Relaxed structures from a DFT study of a Ge dangling bond (backed by three Ge) near the interface of GeO2 on Ge(001)

They can include metastable forms and reference structures, such as a clean host or a free molecule. Learned potentials proposed many of the starting structures, and made any amorphous part.

A reaction's end (FGe124H5O63), relaxed in r2SCAN:
193
Lattice="11.3532 0 0 0 11.3532 0 0.4811 -0.3806 28.5721" pbc="T T T"
O 4.974 4.892 0.108
O 5.825 0.472 0.621
O 3.147 2.86 0.81
O 8.57 8.237 0.781
H 11.127 5.422 1.009
Ge 7.218 1.336 1.316
Ge 1.969 7.392 1.287
Ge 9.757 9.476 1.307
Ge 1.939 1.695 1.415
Ge 4.28 4.048 1.502
Ge 10.165 4.359 1.536
Ge 7.437 7.12 1.637
Ge 3.804 9.119 1.568
Ge 0.171 8.392 2.664
Ge 3.033 11.228 2.674
Ge 8.615 11.187 2.663
Ge 0.17 2.766 2.769
Ge 5.917 2.788 2.805
Ge 2.94 5.63 2.76
Ge 5.748 8.356 2.889
Ge 8.723 5.605 3.018
Ge 4.486 1.269 4.146
Ge 10.078 1.26 4.098
Ge 1.529 9.88 4.134
Ge 1.55 4.199 4.207
Ge 7.198 9.866 4.189
Ge 7.254 4.164 4.306
Ge 4.393 6.904 4.293
Ge 10.2 7.043 4.272
Ge 3.022 2.727 5.54
Ge 8.706 2.69 5.599
Ge 2.959 8.426 5.585
Ge 8.677 8.457 5.585
Ge 0.124 11.252 5.593
Ge 5.814 5.536 5.718
Ge 0.193 5.585 5.69
Ge 5.846 11.264 5.656
Ge 1.574 1.332 6.973
Ge 10.098 4.136 7.035
Ge 7.269 7.024 7.017
Ge 4.401 9.826 7.02
Ge 7.282 1.313 7.06
Ge 4.395 4.1 7.076
Ge 1.601 7.007 7.077
Ge 10.074 9.847 7.051
Ge 2.979 -0.091 8.404
Ge 0.18 2.731 8.442
Ge 8.668 5.58 8.417
Ge 5.838 8.418 8.445
Ge 8.678 -0.099 8.494
Ge 5.847 2.712 8.472
Ge 3.007 5.566 8.487
Ge 0.145 8.412 8.458
Ge 7.263 4.177 9.847
Ge 1.59 9.836 9.839
Ge 4.393 1.297 9.855
Ge 10.126 1.32 9.886
Ge 1.576 4.14 9.896
Ge 4.449 6.989 9.886
Ge 10.072 6.978 9.867
Ge 7.24 9.83 9.897
Ge 0.196 -0.126 11.28
Ge 5.776 -0.117 11.288
Ge 3.016 2.719 11.308
Ge 8.704 2.789 11.251
Ge 5.849 5.551 11.3
Ge 11.492 5.565 11.286
Ge 3.018 8.437 11.265
Ge 8.662 8.393 11.302
Ge 7.203 1.394 12.577
Ge 1.587 7.007 12.642
Ge 1.624 1.258 12.723
Ge 4.423 4.154 12.741
Ge 10.102 4.16 12.749
Ge 7.236 6.97 12.732
Ge 10.13 9.809 12.685
Ge 4.384 9.834 12.774
Ge 8.626 -0.036 13.888
Ge 5.854 2.723 14.148
Ge 11.567 2.684 14.09
Ge 2.965 5.603 14.089
Ge 11.584 8.384 14.131
Ge 8.679 5.601 14.168
Ge 5.783 8.367 14.152
Ge 2.992 -0.116 14.277
Ge 7.319 9.858 15.315
Ge 10.061 1.243 15.376
Ge 1.629 4.115 15.496
Ge 7.263 4.163 15.575
Ge 4.274 7.018 15.622
Ge 10.183 6.959 15.571
Ge 4.526 1.264 15.654
Ge 1.558 9.775 15.73
Ge 9.169 8.94 16.578
Ge 10.889 10.762 16.728
Ge 8.947 2.873 16.797
Ge 3.339 3.033 16.919
Ge 11.357 5.258 16.9
Ge 5.641 5.456 16.887
Ge 6.033 11.127 16.901
O 10.109 4.079 17.326
Ge 2.959 8.402 17.282
O 4.488 4.255 17.531
H 6.92 0.623 17.808
H 0.592 5.627 18.241
O 6.392 6.435 18.174
O 8.408 8.825 18.189
O 8.462 2.146 18.345
O 10.792 0.155 18.351
O 2.529 2.452 18.384
Ge 4.714 9.722 18.391
O 2.101 7.433 18.575
O 3.968 11.083 19.249
O 10.689 7.494 19.341
O 6.732 3.891 19.559
O 5.52 8.741 19.642
Ge 6.363 7.212 19.747
Ge 9.204 8.39 19.681
O 1.111 9.745 19.679
Ge 8.239 3.012 19.839
Ge 0.971 8.006 19.8
Ge 11.072 10.79 19.911
Ge 2.605 2.947 20.058
O 9.622 4.008 20.183
O 3.84 4.153 20.297
O 1.113 3.752 20.436
O 7.966 7.448 20.454
O 9.72 9.839 20.528
Ge 5.501 4.401 20.72
Ge 3.972 0.221 20.913
O 5.63 6.13 20.926
O 11.485 0.738 20.959
O 2.849 1.542 21.063
O 8.036 1.914 21.183
O 5.595 0.708 21.34
Ge 10.961 3.897 21.298
O 1.281 7.588 21.468
O 3.507 10.211 21.887
Ge 6.564 1.917 22.136
O 10.905 5.439 22.066
O 5.879 3.534 22.193
Ge 11.231 1.1 22.649
O 10.707 2.761 22.591
O 5.696 8.407 22.577
Ge 0.459 6.728 22.768
O 10.036 0.01 23.242
Ge 4.429 9.489 23.177
O 3.389 2.841 23.576
O 10.491 7.564 23.605
O 1.282 0.968 23.684
O 7.734 6.435 23.694
O 6.953 1.538 23.777
Ge 6.142 7.186 23.784
O 1.738 6.23 23.858
H 3.932 3.528 23.982
O 4.705 6.14 23.973
O 3.236 8.615 24.108
O 5.017 10.823 24.144
Ge 3.208 6.923 24.543
Ge 2.106 2.225 24.58
Ge 9.273 6.733 24.588
O 7.922 10.371 24.614
Ge 6.545 0.099 24.676
Ge 9.515 -0.257 24.898
O 0.999 3.534 24.897
O 10.053 5.24 25.087
O 6.063 8.258 25.178
O 10.514 9.83 25.548
H 9.484 0.996 25.747
O 2.839 1.503 25.991
Ge 11.235 4.303 25.977
O 8.798 7.665 26
O 6.362 0.652 26.323
O 3.088 6.673 26.273
Ge 7.154 8.034 26.515
O 1.739 10.178 26.511
O 10.375 3.002 26.793
O 0.461 7.738 26.881
Ge 11.542 9.46 26.88
Ge 2.661 0.176 27.094
O 0.839 5.11 27.213
O 6.487 6.564 27.177
Ge 1.73 6.628 27.401
O 7.079 9.521 27.426
O 4.183 10.86 27.616
Ge 5.937 10.872 27.586
O 8.097 4.302 27.684
Ge 9.356 3.196 28.22
Ge 6.949 5.422 28.413
O 10.829 9.915 28.42
O 1.733 0.727 28.478
O 8.618 1.613 28.518
F 4.92 8.62 28.502

A reaction's end (FGe124H6O63, net moment 1 μB), relaxed in HSE06:
194
Lattice="11.3532 0 0 0 11.3532 0 0.4811 -0.3806 28.5721" pbc="T T T"
O 1.331 1.073 -0.002
O 8.147 2.02 -0.002
O 5.039 4.821 0.162
O 5.812 0.542 0.58
O 8.617 8.239 0.802
O 3.186 2.823 0.886
H 11.189 5.425 1.061
Ge 2.068 7.435 1.23
Ge 7.215 1.349 1.343
Ge 9.817 9.459 1.321
Ge 1.991 1.668 1.52
Ge 3.901 9.25 1.452
Ge 4.3 4.032 1.557
Ge 10.209 4.361 1.55
Ge 7.479 7.129 1.654
Ge 2.952 5.657 2.744
Ge 0.233 8.37 2.654
Ge 8.642 11.186 2.653
Ge 0.193 2.768 2.801
Ge 5.772 8.403 2.84
Ge 3.074 11.197 2.778
Ge 5.927 2.779 2.861
Ge 8.756 5.602 3.031
Ge 10.084 1.269 4.107
Ge 4.504 1.275 4.209
Ge 1.574 4.223 4.215
Ge 1.529 9.866 4.165
Ge 7.223 9.874 4.185
Ge 7.278 4.175 4.326
Ge 4.409 6.945 4.253
Ge 10.237 7.047 4.275
Ge 3.034 2.75 5.561
Ge 8.722 2.696 5.614
Ge 2.979 8.433 5.588
Ge 8.7 8.463 5.579
Ge 0.117 11.253 5.603
Ge 0.215 5.595 5.705
Ge 5.82 5.565 5.698
Ge 5.879 11.26 5.679
Ge 1.578 1.339 6.973
Ge 10.116 4.144 7.043
Ge 7.282 7.033 7.009
Ge 4.416 9.828 7.027
Ge 7.301 1.322 7.075
Ge 4.41 4.129 7.078
Ge 1.624 7.019 7.086
Ge 10.075 9.854 7.064
Ge 2.988 -0.083 8.4
Ge 0.191 2.735 8.448
Ge 8.678 5.59 8.413
Ge 5.852 8.421 8.447
Ge 8.686 -0.09 8.51
Ge 5.858 2.728 8.47
Ge 3.019 5.579 8.497
Ge 0.157 8.421 8.459
Ge 4.399 1.311 9.848
Ge 7.272 4.191 9.847
Ge 1.597 9.848 9.841
Ge 10.135 1.331 9.894
Ge 1.584 4.15 9.898
Ge 4.458 7 9.892
Ge 10.081 6.988 9.864
Ge 7.243 9.838 9.901
Ge 0.201 -0.117 11.284
Ge 5.776 -0.107 11.283
Ge 3.02 2.728 11.303
Ge 8.71 2.803 11.251
Ge 5.854 5.559 11.303
Ge 11.497 5.576 11.284
Ge 3.024 8.448 11.266
Ge 8.668 8.402 11.298
Ge 7.204 1.406 12.566
Ge 1.59 7.019 12.642
Ge 1.63 1.269 12.719
Ge 4.421 4.161 12.737
Ge 10.107 4.174 12.748
Ge 7.241 6.984 12.726
Ge 10.129 9.817 12.685
Ge 4.383 9.847 12.773
Ge 8.623 -0.024 13.881
Ge 5.848 2.724 14.134
Ge 11.574 2.697 14.083
Ge 2.963 5.61 14.089
Ge 5.785 8.379 14.143
Ge 11.581 8.396 14.128
Ge 8.681 5.617 14.161
Ge 2.989 -0.105 14.273
Ge 7.306 9.881 15.31
Ge 10.062 1.259 15.36
Ge 1.622 4.128 15.501
Ge 7.251 4.174 15.544
Ge 4.518 1.272 15.648
Ge 4.278 7.031 15.611
Ge 10.177 6.981 15.57
Ge 1.548 9.794 15.72
Ge 9.164 8.973 16.563
Ge 10.887 10.793 16.733
Ge 8.929 2.886 16.759
Ge 6.009 -0.224 16.91
Ge 3.334 3.037 16.915
Ge 11.336 5.268 16.895
Ge 5.639 5.458 16.869
O 10.073 4.101 17.286
Ge 2.945 8.408 17.252
O 4.488 4.258 17.499
H 6.896 0.625 17.817
H 0.566 5.608 18.247
O 6.416 6.391 18.168
O 8.391 8.866 18.165
O 8.432 2.138 18.289
O 10.807 0.176 18.361
O 2.563 2.438 18.39
Ge 4.688 9.709 18.392
O 2.068 7.426 18.515
O 10.653 7.521 19.256
O 3.942 11.02 19.31
O 6.742 3.863 19.559
Ge 9.187 8.418 19.644
O 5.494 8.687 19.599
O 1.099 9.728 19.611
Ge 6.37 7.188 19.722
Ge 0.933 7.999 19.728
Ge 8.235 2.965 19.8
Ge 11.094 10.79 19.906
Ge 2.631 2.932 20.059
O 9.644 3.911 20.146
O 3.861 4.141 20.284
O 1.131 3.711 20.446
O 7.962 7.473 20.421
O 9.734 9.845 20.5
Ge 5.517 4.378 20.71
O 5.673 6.101 20.915
Ge 3.963 0.179 20.96
O 11.573 0.667 21.007
O 2.908 1.553 21.082
O 8.017 1.852 21.124
Ge 10.965 3.855 21.275
O 5.591 0.63 21.387
O 1.178 7.602 21.402
O 10.864 5.411 22
O 3.471 10.218 21.985
Ge 6.57 1.871 22.103
O 5.89 3.48 22.161
O 10.719 2.721 22.567
O 5.647 8.384 22.571
Ge 11.297 1.084 22.677
Ge 0.404 6.707 22.698
Ge 4.399 9.44 23.237
O 10.141 -0.034 23.286
O 3.406 2.941 23.641
O 7.711 6.402 23.644
O 10.455 7.51 23.59
O 1.334 1.051 23.732
O 6.965 1.495 23.741
O 1.74 6.19 23.679
Ge 6.114 7.125 23.719
O 4.697 6.067 23.886
H 3.958 3.618 24.044
O 3.25 8.515 24.176
O 5.037 10.748 24.21
Ge 3.181 6.79 24.478
Ge 6.569 0.069 24.646
Ge 2.12 2.328 24.627
Ge 9.224 6.699 24.566
O 7.947 10.356 24.616
Ge 9.547 -0.295 24.91
O 0.983 3.597 24.945
O 9.99 5.213 25.078
O 6.036 8.163 25.134
O 10.443 9.759 25.627
H 9.513 0.967 25.746
Ge 11.177 4.323 26.004
O 8.707 7.599 25.988
O 2.852 1.66 26.076
O 2.982 6.207 26.109
O 6.431 0.639 26.297
O 1.652 10.423 26.397
Ge 7.065 7.958 26.503
O 0.716 7.812 26.727
O 10.356 2.99 26.799
Ge 11.613 9.473 26.855
Ge 2.641 0.293 27.103
H 3.874 9.346 27.237
O 0.651 5.193 27.277
O 6.409 6.546 27.264
F 3.784 8.387 27.255
Ge 1.783 6.564 27.355
O 4.18 10.79 27.445
O 6.81 9.38 27.5
Ge 5.96 10.917 27.565
O 8.136 4.327 27.712
Ge 9.376 3.204 28.243
O 10.963 9.838 28.438
Ge 6.967 5.402 28.457

A reaction's end (FGe124H6O63, net moment 1 μB), relaxed in HSE06:
194
Lattice="11.3532 0 0 0 11.3532 0 0.4811 -0.3806 28.5721" pbc="T T T"
O 8.1 2.03 0.013
O 5.005 4.933 0.178
F 4.708 9.284 0.157
O 5.828 0.444 0.591
O 3.172 2.897 0.816
O 8.605 8.279 0.81
H 11.191 5.415 1
Ge 1.721 7.145 1.201
Ge 7.176 1.324 1.341
Ge 9.786 9.507 1.346
H 2.879 8.365 1.413
Ge 1.986 1.738 1.452
Ge 4.292 4.068 1.539
Ge 10.205 4.36 1.526
Ge 7.506 7.151 1.673
Ge 4.168 9.455 1.826
Ge 0.171 8.38 2.682
Ge 8.637 11.22 2.689
Ge 3.087 0.036 2.829
Ge 0.203 2.787 2.789
Ge 5.925 2.807 2.841
Ge 2.929 5.633 2.774
Ge 8.786 5.617 3.028
Ge 5.934 8.379 3.05
Ge 10.108 1.283 4.116
Ge 1.578 9.877 4.125
Ge 4.536 1.372 4.283
Ge 1.579 4.209 4.253
Ge 7.294 4.186 4.312
Ge 4.402 6.938 4.287
Ge 10.228 7.062 4.32
Ge 7.323 9.919 4.313
Ge 8.741 2.714 5.619
Ge 3.05 2.789 5.634
Ge 2.996 8.455 5.605
Ge 0.162 11.255 5.591
Ge 5.896 -0.054 5.722
Ge 0.23 5.608 5.724
Ge 5.834 5.56 5.712
Ge 8.753 8.479 5.675
Ge 1.595 1.341 6.997
Ge 7.287 7.04 7.036
Ge 7.331 1.351 7.106
Ge 4.438 4.157 7.131
Ge 10.127 4.158 7.06
Ge 1.643 7.035 7.103
Ge 4.434 9.848 7.05
Ge 10.145 9.877 7.107
Ge 3.004 -0.072 8.428
Ge 8.691 5.601 8.435
Ge 8.723 -0.072 8.528
Ge 0.205 2.744 8.462
Ge 5.885 2.746 8.507
Ge 3.044 5.61 8.527
Ge 0.201 8.434 8.5
Ge 5.867 8.435 8.468
Ge 4.422 1.321 9.87
Ge 10.16 1.345 9.92
Ge 1.605 4.161 9.908
Ge 7.297 4.205 9.878
Ge 4.479 7.024 9.923
Ge 10.102 6.999 9.88
Ge 1.632 9.857 9.878
Ge 7.272 9.851 9.911
Ge 0.224 -0.108 11.306
Ge 5.802 -0.099 11.298
Ge 3.04 2.738 11.319
Ge 8.735 2.813 11.274
Ge 5.875 5.574 11.324
Ge 11.517 5.582 11.297
Ge 8.69 8.412 11.315
Ge 3.054 8.464 11.301
Ge 7.228 1.413 12.581
Ge 1.652 1.277 12.738
Ge 1.611 7.025 12.651
Ge 7.264 6.994 12.745
Ge 10.151 9.825 12.703
Ge 4.442 4.171 12.751
Ge 10.131 4.181 12.766
Ge 4.413 9.859 12.797
Ge 8.642 -0.019 13.897
Ge 0.238 2.701 14.099
Ge 5.873 2.733 14.144
Ge 2.981 5.617 14.097
Ge 0.251 8.396 14.138
Ge 8.704 5.621 14.174
Ge 5.809 8.387 14.163
Ge 3.014 -0.097 14.289
Ge 7.331 9.883 15.328
Ge 10.078 1.262 15.377
Ge 1.644 4.132 15.506
Ge 7.276 4.178 15.56
Ge 4.297 7.035 15.617
Ge 10.205 6.976 15.578
Ge 4.547 1.278 15.654
Ge 1.574 9.789 15.728
Ge 9.189 8.961 16.568
Ge 10.907 10.78 16.723
Ge 8.947 2.885 16.786
Ge 6.03 -0.218 16.92
Ge 3.359 3.041 16.905
Ge 11.36 5.262 16.908
Ge 5.657 5.464 16.874
O 10.102 4.094 17.303
Ge 2.963 8.4 17.266
O 4.505 4.265 17.501
H 6.913 0.626 17.836
O 6.418 6.415 18.167
O 8.427 8.834 18.171
O 8.433 2.152 18.317
H 0.594 5.6 18.256
O 10.82 0.15 18.353
O 2.579 2.431 18.368
Ge 4.697 9.722 18.395
O 2.093 7.399 18.52
O 10.672 7.467 19.301
O 3.946 11.047 19.286
O 6.711 3.881 19.553
O 5.521 8.718 19.604
O 1.11 9.683 19.602
Ge 6.369 7.204 19.726
Ge 0.959 7.955 19.743
Ge 9.207 8.38 19.657
Ge 8.206 2.991 19.821
Ge 11.109 10.751 19.89
Ge 2.614 2.944 20.031
O 9.604 3.955 20.168
O 3.818 4.178 20.264
O 1.088 3.689 20.374
O 7.964 7.456 20.43
O 9.753 9.813 20.5
Ge 5.477 4.403 20.695
Ge 3.957 0.208 20.939
O 5.635 6.125 20.901
O 11.6 0.632 20.972
O 2.903 1.581 21.067
O 7.986 1.899 21.158
Ge 10.954 3.829 21.258
O 5.58 0.666 21.374
O 1.231 7.544 21.414
O 3.46 10.235 21.94
O 10.914 5.36 22.035
Ge 6.528 1.913 22.123
O 5.835 3.517 22.152
O 10.706 2.664 22.519
Ge 11.301 1.034 22.638
O 5.601 8.394 22.571
Ge 0.411 6.689 22.71
O 10.146 -0.081 23.248
Ge 4.377 9.489 23.217
O 10.417 7.489 23.532
O 7.641 6.395 23.593
O 1.354 0.969 23.665
O 3.379 2.911 23.663
Ge 6.061 7.146 23.73
O 6.887 1.573 23.774
O 1.68 6.232 23.814
O 4.627 6.113 23.946
H 3.927 3.569 24.101
O 3.204 8.593 24.152
O 5 10.801 24.18
Ge 9.179 6.652 24.478
Ge 3.14 6.892 24.528
O 7.892 10.417 24.512
Ge 2.089 2.238 24.607
Ge 6.518 0.127 24.67
Ge 9.486 -0.26 24.86
O 0.882 3.467 24.854
O 9.9 5.126 24.944
O 6.021 8.176 25.146
H 9.447 1.035 25.642
O 10.361 9.828 25.66
Ge 11.068 4.224 25.873
O 8.736 7.555 25.908
O 2.764 1.577 26.069
O 2.968 6.562 26.24
O 6.369 0.659 26.322
O 1.64 10.295 26.446
Ge 7.138 8.012 26.46
O 10.243 2.95 26.751
O 0.451 7.786 26.828
Ge 11.513 9.495 26.888
Ge 2.658 0.184 27.097
O 0.592 5.101 27.102
Ge 1.573 6.538 27.319
O 6.455 6.635 27.273
O 7.114 9.55 27.264
O 4.185 10.801 27.471
Ge 5.937 10.842 27.553
O 8.11 4.365 27.752
Ge 9.332 3.202 28.233
Ge 6.956 5.477 28.468
O 10.911 9.915 28.477
O 1.82 0.654 28.559

A reaction's end (FGe124H5O63), relaxed in HSE06:
193
Lattice="11.3532 0 0 0 11.3532 0 0.4811 -0.3806 28.5721" pbc="T T T"
O 4.973 4.913 0.151
O 5.836 0.471 0.607
O 3.147 2.863 0.85
O 8.573 8.252 0.817
H 11.146 5.432 1.03
Ge 7.209 1.33 1.329
Ge 1.964 7.382 1.306
Ge 9.762 9.483 1.333
Ge 1.94 1.696 1.432
Ge 4.277 4.051 1.526
Ge 10.175 4.37 1.545
Ge 7.443 7.125 1.649
Ge 3.795 9.113 1.598
Ge 0.169 8.388 2.682
Ge 3.024 11.224 2.695
Ge 8.609 11.188 2.681
Ge 0.166 2.764 2.779
Ge 5.91 2.78 2.819
Ge 2.934 5.629 2.781
Ge 5.749 8.35 2.904
Ge 8.723 5.604 3.029
Ge 10.074 1.261 4.107
Ge 1.522 9.876 4.149
Ge 4.48 1.265 4.161
Ge 1.544 4.195 4.22
Ge 7.194 9.863 4.203
Ge 7.251 4.16 4.313
Ge 4.39 6.902 4.307
Ge 10.198 7.041 4.286
Ge 3.018 2.724 5.548
Ge 8.704 2.689 5.607
Ge 2.956 8.425 5.594
Ge 8.674 8.455 5.594
Ge 0.117 11.251 5.601
Ge 5.812 5.531 5.725
Ge 0.19 5.582 5.701
Ge 5.843 11.261 5.667
Ge 1.57 1.329 6.978
Ge 10.094 4.134 7.043
Ge 7.266 7.02 7.021
Ge 4.397 9.824 7.027
Ge 7.28 1.312 7.065
Ge 4.391 4.097 7.082
Ge 1.599 7.006 7.084
Ge 10.068 9.845 7.057
Ge 2.974 -0.093 8.407
Ge 0.177 2.728 8.445
Ge 8.665 5.58 8.42
Ge 5.836 8.415 8.446
Ge 8.674 -0.1 8.499
Ge 5.844 2.71 8.475
Ge 3.005 5.564 8.489
Ge 11.494 8.41 8.46
Ge 7.259 4.176 9.847
Ge 1.586 9.835 9.839
Ge 4.389 1.296 9.855
Ge 10.123 1.319 9.887
Ge 1.573 4.138 9.896
Ge 4.446 6.987 9.884
Ge 10.069 6.978 9.868
Ge 7.236 9.828 9.898
Ge 8.701 2.789 11.247
Ge 0.192 -0.127 11.278
Ge 5.772 -0.119 11.285
Ge 3.012 2.718 11.306
Ge 5.844 5.55 11.298
Ge 11.489 5.564 11.283
Ge 3.017 8.437 11.26
Ge 8.659 8.393 11.302
Ge 7.199 1.393 12.569
Ge 1.586 7.007 12.633
Ge 1.62 1.255 12.718
Ge 4.417 4.154 12.737
Ge 10.099 4.159 12.743
Ge 7.231 6.971 12.725
Ge 10.126 9.81 12.684
Ge 4.379 9.833 12.768
Ge 8.621 -0.033 13.883
Ge 5.849 2.719 14.135
Ge 11.564 2.684 14.081
Ge 2.96 5.605 14.083
Ge 5.779 8.367 14.144
Ge 11.584 8.385 14.119
Ge 8.675 5.601 14.154
Ge 2.987 -0.119 14.268
Ge 7.311 9.863 15.306
Ge 10.056 1.249 15.368
Ge 1.623 4.116 15.487
Ge 10.181 6.962 15.549
Ge 4.518 1.263 15.638
Ge 7.257 4.161 15.554
Ge 4.271 7.022 15.613
Ge 1.554 9.772 15.718
Ge 9.171 8.944 16.553
Ge 10.888 10.765 16.712
Ge 8.938 2.88 16.784
Ge 6.022 -0.223 16.893
Ge 3.335 3.03 16.901
Ge 11.346 5.261 16.881
Ge 5.638 5.453 16.866
O 10.088 4.098 17.294
Ge 2.953 8.402 17.27
O 4.491 4.247 17.489
H 6.912 0.632 17.795
H 0.588 5.634 18.217
O 6.396 6.413 18.155
O 8.428 8.812 18.163
O 10.812 0.136 18.342
O 8.453 2.159 18.329
O 2.545 2.447 18.371
Ge 4.705 9.722 18.383
O 2.095 7.427 18.55
O 10.687 7.484 19.33
O 3.975 11.064 19.268
O 6.744 3.897 19.564
O 5.527 8.721 19.595
Ge 6.367 7.201 19.716
Ge 9.207 8.381 19.657
O 1.106 9.714 19.66
Ge 8.242 3.012 19.828
Ge 0.968 7.983 19.78
Ge 11.086 10.771 19.897
Ge 2.617 2.942 20.039
O 9.635 3.986 20.178
O 3.853 4.143 20.266
O 1.118 3.724 20.418
O 7.965 7.445 20.419
O 9.727 9.828 20.494
Ge 5.503 4.403 20.704
Ge 3.986 0.22 20.922
O 5.63 6.128 20.893
O 11.532 0.686 20.963
O 2.886 1.556 21.052
O 8.029 1.918 21.166
O 5.602 0.712 21.349
Ge 10.974 3.873 21.285
O 1.258 7.563 21.446
O 3.527 10.227 21.914
Ge 6.569 1.927 22.126
O 10.937 5.397 22.079
O 5.879 3.534 22.17
Ge 11.276 1.076 22.641
O 10.716 2.719 22.554
O 5.683 8.396 22.585
Ge 0.453 6.716 22.757
Ge 4.443 9.493 23.196
O 10.117 -0.032 23.258
O 3.388 2.909 23.612
O 10.472 7.529 23.588
O 1.327 1.002 23.671
O 7.717 6.42 23.686
O 6.951 1.559 23.767
O 1.737 6.259 23.849
Ge 6.13 7.17 23.776
H 3.932 3.585 24.027
O 4.691 6.141 23.976
O 3.257 8.619 24.13
O 5.056 10.815 24.152
Ge 3.202 6.929 24.548
Ge 2.111 2.259 24.591
Ge 9.253 6.715 24.576
O 7.944 10.41 24.6
Ge 6.567 0.125 24.674
Ge 9.543 -0.257 24.896
O 0.969 3.53 24.913
O 10.033 5.239 25.102
O 6.062 8.233 25.169
O 10.479 9.825 25.615
H 9.528 1.018 25.713
O 2.826 1.541 26.007
Ge 11.216 4.307 25.988
O 8.772 7.646 25.978
O 6.388 0.661 26.322
O 3.069 6.663 26.271
Ge 7.142 8.027 26.508
O 1.712 10.239 26.501
O 10.359 3.017 26.813
O 0.496 7.773 26.933
Ge 11.552 9.484 26.914
Ge 2.665 0.205 27.094
O 0.814 5.13 27.211
O 6.489 6.574 27.204
Ge 1.731 6.625 27.415
O 7.044 9.515 27.401
O 4.191 10.882 27.573
Ge 5.939 10.886 27.574
O 8.079 4.291 27.726
Ge 9.352 3.201 28.241
Ge 6.944 5.428 28.431
O 1.756 0.736 28.491
F 4.881 8.651 28.527
O 10.862 9.921 28.464
O 8.638 1.622 28.568
